Relaxed structures from a DFT study of the fcc Cu(111) / 7 atomic planes of bcc Mo(110) / fcc Cu(111) junction

They can include metastable forms and reference structures, such as a clean host or a free molecule. Learned potentials proposed many of the starting structures, and made any amorphous part.

One of the parted halves (Cu50), relaxed in r2SCAN with the first 20 atoms held:
50
Lattice="4.4048 0 0 0 12.6289 0 0 0 48" pbc="T T F"
Cu 3.031 0.939 38.856
Cu 0.829 2.202 38.856
Cu 3.031 3.465 38.856
Cu 0.829 4.728 38.856
Cu 3.031 5.991 38.856
Cu 0.829 7.254 38.856
Cu 3.031 8.517 38.856
Cu 0.829 9.779 38.856
Cu 3.031 11.042 38.856
Cu 0.829 12.305 38.856
Cu 0.086 0.939 40.917
Cu 2.289 2.202 40.917
Cu 0.086 3.465 40.917
Cu 2.289 4.728 40.917
Cu 0.086 5.991 40.917
Cu 2.289 7.254 40.917
Cu 0.086 8.517 40.917
Cu 2.289 9.779 40.917
Cu 0.086 11.042 40.917
Cu 2.289 12.305 40.917
Cu 3.053 0.929 32.711
Cu 0.852 2.192 32.71
Cu 3.054 3.455 32.71
Cu 0.851 4.718 32.71
Cu 3.053 5.981 32.71
Cu 0.85 7.243 32.71
Cu 3.052 8.506 32.71
Cu 0.85 9.769 32.71
Cu 3.053 11.032 32.711
Cu 0.851 12.295 32.71
Cu 0.11 0.932 34.748
Cu 2.313 2.195 34.748
Cu 0.111 3.458 34.747
Cu 2.313 4.721 34.748
Cu 0.111 5.984 34.747
Cu 2.311 7.246 34.747
Cu 0.109 8.51 34.747
Cu 2.312 9.772 34.747
Cu 0.11 11.035 34.747
Cu 2.312 12.298 34.748
Cu 1.57 0.936 36.802
Cu 3.774 2.199 36.803
Cu 1.571 3.461 36.802
Cu 3.773 4.725 36.802
Cu 1.57 5.987 36.801
Cu 3.772 7.25 36.802
Cu 1.571 8.513 36.802
Cu 3.773 9.776 36.802
Cu 1.57 11.039 36.802
Cu 3.774 12.302 36.802
